Relaxed surfaces of V9S16 (C2/m)

Miller indices refer to the conventional cell with roughly a = 39.9 Å, b = 3.4 Å, c = 8.5 Å, beta = 104.4°. A slab's termination, or an adsorbate's site, needn't be the most stable one. Unless it was free, the lattice is the bulk crystal's, which may come from another functional.

A (20-1) slab (32 S and 18 V atoms, net moment 26 μB), relaxed in r2SCAN:
50
Lattice="3.3953 0 0 1.6977 19.5857 0 0 0 32.0818" pbc="T T F"
S 3.395 9.143 7.337
S 1.698 6.439 8.41
V 1.698 10.253 8.484
S 3.395 11.914 9.026
V 3.395 7.706 9.37
S 3.395 3.836 9.588
S 1.698 9.236 10.398
V 1.698 5.228 10.485
S 1.698 1.311 10.839
V 1.698 11.8 10.916
S 1.698 14.038 11.247
S 3.395 6.698 11.393
V 3.395 2.768 11.685
S 1.698 18.417 12.118
S 3.395 11.226 12.442
S 1.698 4.229 12.553
V 3.395 13.482 12.803
V 1.698 0.329 12.938
S 3.395 15.934 13.372
S 3.395 1.763 13.793
V 1.698 17.494 14.209
S 1.698 13.336 14.655
S 3.395 18.857 15.069
V 3.395 15.054 15.452
S 3.395 10.446 15.713
S 1.698 16.335 16.369
V 1.698 11.727 16.629
S 1.698 7.925 17.013
S 3.395 13.445 17.427
V 3.395 9.287 17.873
S 3.395 5.433 18.289
S 1.698 10.847 18.71
V 1.698 6.866 19.144
V 1.698 13.299 19.278
S 1.698 2.967 19.529
S 1.698 15.555 19.64
S 3.395 8.364 19.963
V 3.395 4.428 20.397
S 3.395 0.497 20.689
S 3.395 12.744 20.835
S 1.698 5.884 21.243
V 3.395 14.981 21.166
V 1.698 1.968 21.597
S 3.395 17.545 21.683
S 3.395 3.359 22.493
V 1.698 19.075 22.711
S 1.698 14.867 23.055
V 3.395 16.528 23.598
S 1.698 0.756 23.672
S 1.698 17.638 24.745

A (100) slab (16 S and 9 V atoms, net moment 13 μB), relaxed in r2SCAN with the first 15 atoms held:
25
Lattice="3.3953 0 0 0 8.5133 0 0 0 33.7582" pbc="T T F"
S 1.698 4.885 12.533
S 0 7.863 12.666
V 1.698 6.756 13.838
S 0 5.644 15.227
S 1.698 0.153 15.384
V 0 7.525 16.468
S 1.698 3.233 16.735
V 0 4.644 17.575
S 1.698 6.437 18.025
S 0 0.658 18.416
V 1.698 2.45 18.867
S 0 3.861 19.707
V 1.698 8.083 19.974
S 0 6.942 21.058
S 1.698 1.451 21.215
S 0 5.603 7.166
V 1.698 5.367 8.665
S 0 4.118 9.8
S 1.698 7.132 9.919
V 0 5.99 11.322
V 0 0.314 22.469
S 1.698 7.686 23.806
S 0 2.188 23.97
V 1.698 0.932 25.099
S 0 0.67 26.594

A (511) slab (64 S and 36 V atoms, net moment 52 μB), relaxed in r2SCAN:
100
Lattice="9.1654 0 0 1.6879 21.6543 0 0 0 25.8044" pbc="T T F"
S 4.072 11.853 7.059
S 7.147 10.415 7.151
S 1.091 8.922 7.385
S 4.243 15.477 7.483
V 2.309 10.754 7.819
S 10.039 12.434 7.896
S 4.217 18.718 7.973
V 2.801 13.877 8.071
S 2.578 0.266 8.327
S 10.338 15.558 8.45
V 8.101 8.926 8.567
V 5.469 10.461 8.586
S 2.807 3.418 8.683
V 2.968 16.95 8.683
S 10.498 18.668 8.935
S 2.914 6.6 9.031
V 3.053 20.245 9.153
S 8.834 0.199 9.265
V 1.34 1.858 9.46
S 8.829 3.434 9.503
V 1.466 4.896 9.632
S 8.925 6.73 9.654
S 6.043 8.536 9.666
V 1.57 8.2 9.758
S 3.135 10.163 9.792
S 6.034 11.987 10.176
V 1.318 12.131 10.228
S 3.193 13.555 10.282
S 9.002 10.175 10.359
S 8.869 13.672 10.754
V 1.501 15.253 10.844
S 3.375 16.731 10.844
V 6.716 10.105 11.343
S 9.018 16.823 11.347
S 3.443 19.998 11.278
V 1.608 18.312 11.369
V 4.115 11.637 11.549
S 1.784 1.632 11.572
S 9.148 20.023 11.601
V 9.135 0.003 11.693
S 1.847 4.835 11.792
S 7.442 1.629 11.873
V 9.143 3.267 11.948
V 9.341 6.533 12.096
S 1.94 8.1 12.066
S 7.529 4.947 12.17
S 7.651 8.16 12.623
S 1.817 11.589 12.589
S 4.814 9.799 12.698
V 9.452 9.587 12.777
V 9.309 13.497 13.027
S 4.782 13.284 13.106
S 7.778 11.494 13.215
S 1.945 14.923 13.181
S 2.067 18.137 13.635
S 7.655 14.983 13.739
V 9.42 16.55 13.709
V 9.618 19.816 13.856
S 2.153 21.454 13.931
S 7.749 18.248 14.012
V 7.938 1.426 14.112
S 0.447 3.06 14.204
S 7.811 21.451 14.233
V 5.481 11.446 14.256
V 7.988 4.772 14.435
S 6.153 3.086 14.526
S 0.577 6.26 14.458
V 2.88 12.978 14.461
S 6.22 6.352 14.96
V 8.094 7.83 14.96
S 9.892 9.411 15.05
S 9.759 12.908 15.445
S 6.402 9.529 15.522
V 8.278 10.953 15.576
S 3.562 11.097 15.628
S 6.461 12.921 16.012
V 8.026 14.883 16.047
S 3.552 14.547 16.139
S 9.836 16.354 16.15
V 8.129 18.187 16.172
S 9.932 19.649 16.302
V 8.256 21.225 16.344
S 8.239 1.23 16.54
V 6.543 2.838 16.651
S 6.682 16.483 16.773
S 8.263 4.416 16.869
V 6.627 6.133 17.121
S 6.789 19.665 17.121
V 4.126 12.622 17.218
V 1.495 14.158 17.238
S 8.423 7.526 17.354
S 5.329 1.163 17.477
V 6.795 9.206 17.734
S 5.378 4.365 17.831
S 8.722 10.649 17.908
V 7.286 12.329 17.985
S 5.352 7.606 18.321
S 8.505 14.161 18.42
S 5.524 11.231 18.746
S 2.449 12.669 18.654

A (40-1) slab (32 S and 18 V atoms, net moment 26 μB), relaxed in r2SCAN with the first 18 atoms held:
50
Lattice="3.3953 0 0 1.6977 22.6374 0 0 0 28.5954" pbc="T T F"
V 3.395 5.212 11.619
V 1.698 0.922 11.771
S 1.698 6.79 11.952
S 3.395 21.332 12.216
S 3.395 13.547 12.47
V 1.698 15.188 12.76
S 3.395 16.887 13.002
S 3.395 1.474 13.535
V 1.698 3.371 13.649
S 3.395 4.891 14.056
S 1.698 11.668 14.54
V 3.395 13.34 14.802
S 1.698 15.013 15.065
S 3.395 21.789 15.549
V 3.395 0.672 15.956
S 1.698 2.569 16.07
S 3.395 9.794 16.603
V 1.698 11.493 16.845
S 1.698 10.351 7.211
S 1.698 7.328 7.261
V 3.395 8.938 7.765
S 3.395 17.503 8.299
S 3.395 20.727 8.791
V 1.698 18.976 8.913
S 3.395 5.352 9.301
V 1.698 6.95 9.647
S 3.395 8.749 9.917
S 3.395 0.897 10.114
S 1.698 15.439 10.368
V 1.698 21.322 10.584
V 3.395 16.986 10.734
S 1.698 18.78 11.071
S 1.698 3.449 11.389
S 3.395 13.132 17.138
S 3.395 5.315 17.382
S 1.698 19.823 17.584
V 3.395 3.088 17.854
V 3.395 21.56 17.892
S 3.395 0.576 18.247
S 1.698 7.887 18.523
V 3.395 9.685 18.868
V 1.698 5.34 19.013
S 1.698 11.23 19.237
S 1.698 3.131 19.507
V 1.698 19.591 19.752
S 3.395 18.166 20.278
S 3.395 21.197 20.268
V 1.698 7.689 20.681
S 3.395 5.939 20.805
S 3.395 9.159 21.3

A (31-1) slab (64 S and 36 V atoms, net moment 52 μB), relaxed in r2SCAN:
100
Lattice="9.1654 0 0 -2.4463 19.5064 0 0 0 29.2582" pbc="T T F"
S 0.558 3.417 7.42
S 8.158 0.645 8.264
S 1.133 9.015 8.437
S 2.997 6.179 8.611
S 4.173 11.046 8.719
V 1.403 4.801 8.803
S 7.29 10.533 9.08
S 4.381 17.406 9.164
V 0.013 2.196 9.494
S -0.24 6.134 9.515
V -0.962 8.602 9.563
V 2.411 10.327 9.667
S 2.87 14.69 9.828
V 5.487 9.735 10.208
V 1.623 7.432 10.285
S 6.156 7.601 10.275
V 5.347 19.145 10.26
S 1.911 3.374 10.388
S 7.608 3.381 10.485
S 1.269 11.941 10.625
S 0.498 0.686 11.134
V 3.928 16.264 11.071
S 3.219 9.008 11.236
S 6.217 0.663 11.374
V 0.205 4.673 11.492
S -0.072 8.737 11.72
V 2.71 13.615 11.751
S 5.814 17.455 11.829
S 1.989 6.077 12.201
S 2.394 17.34 12.174
V 7.999 2.004 12.427
S 6.011 10.374 12.364
V 6.74 8.176 12.556
V 1.384 10.507 12.586
S 4.537 14.664 12.623
S 7.701 5.851 12.727
S 1.069 14.479 12.922
V 4.179 18.635 13.234
S 0.586 3.264 13.316
S 3.206 11.786 13.294
S 4.811 7.249 13.543
V 4.146 9.444 13.531
S 6.33 3.094 13.612
V 0.357 6.974 13.568
S -0.283 11.531 13.766
V 2.82 15.756 14.012
S 8.426 0.366 14.08
S 4.96 0.23 14.389
S 1.829 8.836 14.395
V 8.091 4.377 14.603
V 1.505 12.863 14.655
S 7.767 8.404 14.863
S 4.636 17.011 14.869
V 6.775 1.485 15.246
S 1.17 16.874 15.178
S 0.713 5.709 15.492
S 3.265 14.146 15.646
V 5.45 7.796 15.727
S 4.785 9.992 15.715
V 0.073 10.266 15.69
S -0.156 13.976 15.942
S 6.39 5.454 15.964
V 2.97 18.111 16.024
S 8.526 2.761 16.336
S 1.895 11.389 16.531
S 5.059 2.576 16.635
V 8.211 6.733 16.672
V 2.856 9.064 16.703
V 1.597 15.237 16.831
S 3.584 6.866 16.895
S 7.607 11.163 17.057
S 4.756 19.407 17.084
S 1.335 19.292 17.429
V 6.886 3.625 17.507
S 0.503 8.503 17.538
V 0.225 12.567 17.766
S 3.378 16.577 17.884
S 6.377 8.232 18.022
S -0.068 16.554 18.124
V 5.667 0.976 18.187
S 8.326 5.3 18.634
S 1.987 13.859 18.774
S -1.48 13.866 18.87
S 3.44 9.639 18.984
V -1.193 9.808 18.973
V 1.802 17.601 18.998
V 4.109 7.505 19.05
S 6.725 2.55 19.43
V 7.185 6.913 19.591
V 1.392 8.638 19.696
S 0.67 11.106 19.743
V 0.417 15.044 19.764
S 2.768 19.341 20.094
S 2.306 6.707 20.178
S 5.423 6.194 20.539
V -0.973 12.439 20.455
S 6.598 11.062 20.647
S -0.703 8.225 20.821
S 1.437 16.595 20.994
S -0.128 13.823 21.838

A (71-1) slab (64 S and 36 V atoms, net moment 52 μB), relaxed in r2SCAN:
100
Lattice="9.1654 0 0 0.0693 21.3459 0 0 0 25.6932" pbc="T T F"
S 5.074 1.295 7.238
S 4.142 19.319 7.168
S 7.965 7.362 7.25
S 9.109 10.456 7.253
S 1.394 13.36 7.286
S 2.793 16.296 7.289
S 6.384 4.189 7.413
V 4.208 3.418 8.172
S 3.24 5.472 8.169
S 2.154 2.354 8.529
V 5.339 20.686 8.571
V 6.675 2.163 8.659
V 7.648 5.738 8.737
V 9.067 8.815 8.71
V 3.863 17.692 8.701
V 1.16 11.639 8.826
V 2.443 14.608 8.792
V 1.642 4.456 9.319
S 7.251 0.121 9.596
S 8.441 3.606 9.748
S 0.479 6.602 9.669
S 1.808 9.606 9.743
S 4.403 15.595 9.717
S 5.793 18.515 9.661
S 3.103 12.606 9.769
S 7.577 9.337 10.241
S 2.404 18.334 10.22
S 3.872 21.249 10.17
S 5.198 3.019 10.261
S 6.16 6.361 10.253
S 8.865 12.308 10.294
S 1.045 15.316 10.291
V 2.952 2.105 10.753
V 5.711 0.781 11.288
S 0.999 0.957 11.409
V 8.083 7.305 11.413
V 4.309 19.137 11.43
S 2.33 4.251 11.46
V 2.947 16.355 11.538
V 6.723 4.482 11.578
V 0.252 10.282 11.565
V 1.556 13.247 11.557
V 0.364 3.059 12.025
S 6.165 20.197 12.525
S 8.578 5.304 12.646
S 0.764 8.224 12.584
S 2.137 11.227 12.601
S 3.425 14.257 12.569
S 4.796 17.204 12.626
S 7.213 2.25 12.664
S 4.001 1.597 13.03
S 2.705 19.889 13.048
S 6.488 7.989 13.067
S 7.858 10.936 13.125
S 9.146 13.966 13.092
S 1.354 16.968 13.109
S 5.118 4.996 13.168
V 1.685 0.788 13.668
V 0.562 11.946 14.137
V 1.866 14.91 14.128
V 4.56 20.711 14.116
V 8.337 8.838 14.156
S 8.953 20.941 14.233
S 1.05 2.89 14.285
V 6.974 6.056 14.263
V 3.201 17.887 14.28
V 5.503 3.066 14.406
V 8.263 1.742 14.94
S 6.017 0.828 15.433
S 1.073 9.877 15.402
S 2.419 12.884 15.399
S 5.123 18.831 15.44
S 7.411 3.944 15.523
S 8.88 6.859 15.473
S 3.706 15.856 15.453
S 2.773 0.241 15.945
S 8.18 12.587 15.924
S 5.491 6.677 16.032
S 6.881 9.597 15.977
S 0.31 15.587 15.95
S 1.639 18.59 16.024
S 3.964 3.726 16.097
V 0.476 20.737 16.374
V 8.84 10.584 16.902
V 0.958 13.554 16.868
V 4.539 1.683 17.034
V 7.42 7.501 16.992
V 2.216 16.377 16.983
V 3.636 19.454 16.956
V 5.944 4.506 17.122
S 9.06 1.493 17.164
V 7.006 0.428 17.521
S 8.043 19.72 17.524
S 4.9 21.003 18.28
S 8.491 8.897 18.405
S 0.724 11.832 18.407
S 2.174 14.737 18.44
S 3.318 17.831 18.443
S 6.14 2.552 18.455
S 7.142 5.874 18.525

A (510) slab (64 S and 36 V atoms, net moment 52 μB), relaxed in r2SCAN:
100
Lattice="8.5133 0 0 -3.3108 21.0877 0 0 0 27.8486" pbc="T T F"
S 0.634 4.063 6.648
S 5.281 20.324 7.569
V 2.328 3.962 8.127
S 4.445 17.21 8.092
S 3.906 5.517 8.419
V -0.481 4.602 8.469
S 3.752 14.146 8.538
V 1.562 0.347 8.646
S 7.149 6.501 8.602
S 3.244 1.965 8.655
S 2.806 11.133 8.894
V -2.693 18.618 9.18
S 6.52 3.207 9.307
S 1.997 8.078 9.356
S -0.649 19.758 9.57
V 4.974 15.689 9.665
S 1.176 4.588 10.014
V 4.194 12.501 10.041
S -1.544 16.796 10.015
V 5.685 5.28 10.094
V 3.49 9.574 10.314
S 0.466 1.192 10.448
S 6.15 13.77 10.357
V 2.853 6.414 10.492
S 5.469 10.699 10.696
V 2.434 2.36 10.979
S 4.773 7.566 10.957
S 4.804 19.238 11.055
V 7.923 3.375 11.272
S 4.003 4.177 11.584
S 3.983 16.14 11.555
V -1.713 20.448 11.674
S 3.168 12.996 11.916
S 7.1 5.37 12.029
S 3.508 0.709 12.131
S 2.474 9.871 12.229
V -2.553 17.493 12.225
S 1.733 6.626 12.517
V 5.146 14.207 12.55
S 6.552 1.954 12.578
S -0.624 18.663 12.698
V 4.435 11.183 12.911
S 1.217 3.159 13.034
S -1.451 15.53 12.966
V 3.614 7.924 13.084
V 5.776 3.935 13.341
S 6.384 12.392 13.339
V 2.863 4.959 13.707
S 5.554 9.234 13.679
S -2.892 21.018 13.666
V 2.339 1.095 14.141
S 4.784 6.123 14.183
S 4.851 17.908 14.17
V 7.94 2.119 14.507
S 4.021 14.75 14.51
S 3.986 2.895 14.814
V -1.722 19.218 14.765
S 3.343 11.612 14.883
V 5.97 15.958 14.937
S 2.516 8.478 15.15
S 7.164 4.1 15.27
V 5.259 12.935 15.299
S 0.158 20.515 15.331
V 4.445 9.648 15.624
S -0.582 17.271 15.62
S 1.694 5.345 15.717
S 6.616 0.684 15.82
S -1.276 14.146 15.933
V 3.605 6.694 16.174
S 1.2 1.877 16.264
S 6.422 11.002 16.293
V 5.793 2.679 16.577
S 5.602 7.904 16.794
V 2.769 3.694 16.869
S -2.881 19.576 16.891
S 4.936 16.443 17.153
S 4.737 4.862 17.401
V -0.961 20.728 17.356
S 4.255 13.371 17.492
V -1.599 17.568 17.534
V 8.031 0.774 17.755
S 4.027 1.466 17.835
S 3.436 10.346 17.833
V 6.211 14.641 17.808
V 5.431 11.452 18.184
S 2.541 7.384 18.278
S 7.196 2.847 18.542
S -0.106 19.064 18.492
V 4.585 8.524 18.669
S -0.915 16.008 18.955
S 1.959 4.089 19.193
V 3.641 5.707 19.203
S 3.256 20.64 19.247
S -1.861 12.996 19.31
S 1.297 0.537 19.43
V 5.683 1.452 19.38
V 2.875 2.092 19.721
S 5.96 9.931 19.756
S 5.124 6.818 20.28
S 4.568 1.99 21.201

A (710) slab (64 S and 36 V atoms, net moment 52 μB), relaxed in r2SCAN:
100
Lattice="8.5133 0 0 -3.3108 22.6685 0 0 0 26.2378" pbc="T T F"
S 6.399 7.377 7.14
S -0.077 1.367 7.713
S 0.499 4.755 7.763
S 1.408 7.828 7.927
S 2.073 11.325 7.859
S 2.658 14.584 7.911
S 3.597 17.672 7.898
S 4.402 20.835 7.856
V -0.632 6.756 8.666
V 5.709 8.695 8.805
V 1.312 2.792 8.857
V 2.182 5.791 8.891
V 3.383 12.846 9.027
V -2.848 22.319 9.047
V 2.618 9.535 9.094
V 4.134 15.821 9.19
V 4.826 19.039 9.153
S 3.373 3.877 9.336
S 4.664 10.726 9.408
S 2.442 0.717 9.476
S 5.377 13.916 9.543
S 3.941 7.454 9.608
S -2.437 17.112 9.601
S -1.708 20.269 9.572
S 6.578 5.286 10.077
S -1.162 8.474 10.244
S 0.34 3.003 10.873
S 1.215 6.237 10.908
S 2.401 12.947 11.012
S 4.687 22.536 11.004
S 1.701 9.725 11.08
S 3.161 16.074 11.105
S 3.883 19.312 11.089
V 5.748 7.065 11.337
V 2.339 4.105 11.485
V 1.508 0.992 11.685
V 3.697 11.091 11.681
V 4.4 14.046 11.819
V -2.613 20.587 11.814
V 2.846 7.804 11.907
V 5.142 17.322 11.861
V -0.631 5.011 12.003
S 3.456 2.233 12.301
S 4.751 9.022 12.435
S 5.639 12.133 12.362
S -2.185 15.341 12.354
S -1.468 18.571 12.369
S -0.708 21.71 12.437
S 4.006 5.688 12.513
S 6.529 3.386 13.052
S 7.187 6.823 13.186
S 1.197 4.521 13.725
S 0.451 1.187 13.803
S 2.599 11.167 13.801
S 1.746 7.976 13.937
S 3.359 14.306 13.869
S 4.077 17.536 13.884
S 4.766 20.744 13.876
V 5.833 5.198 14.235
V 2.357 2.405 14.331
V 4.505 12.29 14.424
V 5.263 15.556 14.377
V -2.508 18.831 14.418
V 3.694 9.217 14.553
V -1.805 21.786 14.556
V 2.864 6.104 14.753
V 7.967 3.144 14.901
S 6.522 13.565 15.149
S -1.269 16.803 15.133
S 3.502 0.484 15.158
S 5.718 10.342 15.234
S -0.51 19.931 15.226
S 3.988 3.972 15.33
S 4.863 7.205 15.365
S 6.365 1.735 15.994
S 7.138 4.922 16.161
S 1.262 2.755 16.63
S 4.329 15.765 16.637
S 3.6 12.609 16.666
S 5.028 18.962 16.694
S 2.76 9.492 16.762
S -2.772 22.151 16.83
S 1.829 6.332 16.902
V -2.242 17.056 17.048
V 2.584 0.673 17.144
V 5.579 13.838 17.085
V 4.739 10.558 17.19
V -1.491 20.031 17.211
V 3.021 4.418 17.347
V 8.007 1.514 17.433
V 3.891 7.417 17.381
V 5.834 3.453 17.572
S 3.795 2.381 18.311
S -1.705 15.205 18.339
S -0.766 18.293 18.327
S 6.003 12.042 18.382
S -0.181 21.553 18.379
S 4.704 5.454 18.475
S 5.279 8.842 18.525
S 7.317 2.832 19.098

A (60-1) slab (32 S and 18 V atoms, net moment 26 μB), relaxed in r2SCAN with the first 18 atoms held:
50
Lattice="3.3953 0 0 1.6977 28.0402 0 0 0 25.823" pbc="T T F"
S 3.395 12.909 10.975
S 3.395 25.103 11.434
V 1.698 23.443 11.579
S 3.395 21.739 11.785
S 1.698 5.793 12.331
V 3.395 4.089 12.537
S 1.698 2.429 12.682
S 1.698 14.623 13.141
S 1.698 11.188 13.522
V 3.395 12.762 13.521
S 3.395 17.649 13.695
S 1.698 23.808 13.931
V 3.395 22.198 14.018
S 1.698 20.435 14.26
V 3.395 15.613 14.702
S 3.395 4.517 14.809
V 1.698 2.833 14.988
S 3.395 1.15 15.168
S 1.698 8.435 7.266
S 1.698 17.153 7.399
S 1.698 5.201 7.633
S 3.395 11.484 7.741
V 3.395 6.783 7.851
S 1.698 14.275 8.323
V 3.395 15.993 8.35
S 1.698 25.972 8.37
V 3.395 9.505 8.824
S 1.698 23.057 9.236
V 1.698 11.992 9.312
V 3.395 24.749 9.269
S 3.395 7.156 9.983
V 1.698 5.323 10.114
S 3.395 3.734 10.16
S 1.698 9.953 10.382
S 3.395 16.372 10.556
V 1.698 14.691 10.658
V 1.698 18.09 15.287
V 1.698 11.586 15.846
S 3.395 13.276 15.752
S 3.395 9.829 16.007
S 1.698 16.061 16.294
V 1.698 20.793 16.389
S 3.395 22.38 16.545
S 3.395 19.103 16.899
V 3.395 1.517 17.323
S 1.698 3.204 17.356
S 1.698 0.299 18.23
V 3.395 10.178 18.159
S 1.698 11.864 18.232
S 1.698 8.943 19.044

A (30-1) slab (48 S and 27 V atoms, net moment 39 μB), relaxed in r2SCAN with the first 44 atoms held:
75
Lattice="3.3953 0 0 0 41.4684 0 0 0 29.9465" pbc="T T F"
S 0 13.128 11.84
S 0 17.643 11.845
V 0 19.914 11.796
S 0 22.464 11.869
V 0 38.116 11.91
S 1.698 7.721 12.44
V 1.698 24.164 12.398
S 1.698 39.963 12.354
V 0 9.321 12.992
S 0 25.659 13.001
S 0 34.453 12.982
S 1.698 10.922 13.543
S 1.698 20.148 13.629
V 1.698 35.947 13.586
S 0 1 14.139
S 0 5.515 14.143
V 0 21.996 14.074
S 0 37.647 14.114
V 0 40.198 14.188
V 1.698 7.145 14.679
S 1.698 23.421 14.74
S 1.698 32.221 14.695
S 0 17.509 15.206
S 0 8.709 15.252
V 0 33.786 15.267
V 1.698 0.733 15.759
S 1.698 3.284 15.832
S 1.698 35.416 15.803
S 1.698 39.931 15.808
V 1.698 18.935 15.873
S 0 20.782 16.317
V 0 4.983 16.361
S 0 30.009 16.403
S 1.698 15.272 16.945
S 1.698 6.478 16.964
V 1.698 31.609 16.955
V 0 16.767 17.549
S 0 33.21 17.506
S 0 0.968 17.592
V 1.698 2.815 18.037
S 1.698 18.466 18.077
S 1.698 23.288 18.102
S 1.698 27.802 18.106
V 1.698 21.017 18.151
S 0 14.564 7.319
V 1.698 15.906 8.182
S 0 17.651 8.367
S 0 27.002 8.472
S 0 29.989 8.943
S 1.698 12.168 8.994
V 1.698 28.501 9.245
V 0 13.625 9.631
S 1.698 24.705 10.141
V 1.698 17.924 10.236
S 1.698 20.184 10.161
S 1.698 15.333 10.271
S 0 9.928 10.725
V 0 26.22 10.759
S 1.698 36.745 11.152
V 1.698 11.483 11.303
S 1.698 27.944 11.333
V 0 29.448 18.643
S 0 4.186 18.795
V 1.698 14.627 19.061
S 1.698 31.004 19.221
S 0 13.132 19.323
V 0 23.01 19.71
S 0 25.6 19.675
S 0 16.143 19.821
S 0 20.752 19.787
V 1.698 27.309 20.316
S 0 28.766 20.952
S 1.698 23.283 21.58
V 0 25.029 21.764
S 1.698 26.37 22.627

A (60-1) slab (32 S and 18 V atoms, net moment 26 μB), relaxed in r2SCAN with the first 20 atoms held:
50
Lattice="3.3953 0 0 1.6977 28.0402 0 0 0 25.7351" pbc="T T F"
S 3.395 13.272 10.665
V 1.698 11.508 10.907
S 3.395 9.899 10.995
S 1.698 16.058 11.231
V 1.698 20.945 11.404
S 3.395 22.519 11.403
S 3.395 19.084 11.785
S 1.698 3.237 12.243
V 3.395 1.577 12.388
S 3.395 27.914 12.594
S 1.698 11.967 13.141
V 3.395 10.264 13.347
S 1.698 8.604 13.492
S 1.698 20.798 13.95
S 1.698 17.362 14.332
V 3.395 18.936 14.331
S 3.395 23.823 14.504
S 3.395 1.942 14.74
V 1.698 0.333 14.828
S 1.698 26.61 15.07
S 1.698 5.38 6.729
S 1.698 2.488 7.596
V 3.395 4.169 7.647
S 1.698 14.603 8.034
S 1.698 23.358 8.23
S 1.698 11.323 8.378
V 3.395 12.914 8.537
S 3.395 17.633 8.606
S 1.698 20.45 9.126
V 3.395 22.185 9.16
V 3.395 15.625 9.645
S 3.395 4.572 9.766
V 1.698 2.759 10.008
S 3.395 1.134 10.086
V 1.698 18.122 10.187
V 3.395 21.76 15.548
S 3.395 10.708 15.649
V 1.698 9.082 15.727
S 3.395 7.269 15.969
V 1.698 24.256 16.09
V 1.698 17.696 16.575
S 3.395 19.432 16.609
S 1.698 22.248 17.129
V 1.698 26.968 17.198
S 1.698 0.518 17.357
S 3.395 16.523 17.505
S 3.395 25.278 17.701
V 3.395 7.672 18.088
S 1.698 9.354 18.139
S 1.698 6.461 19.006
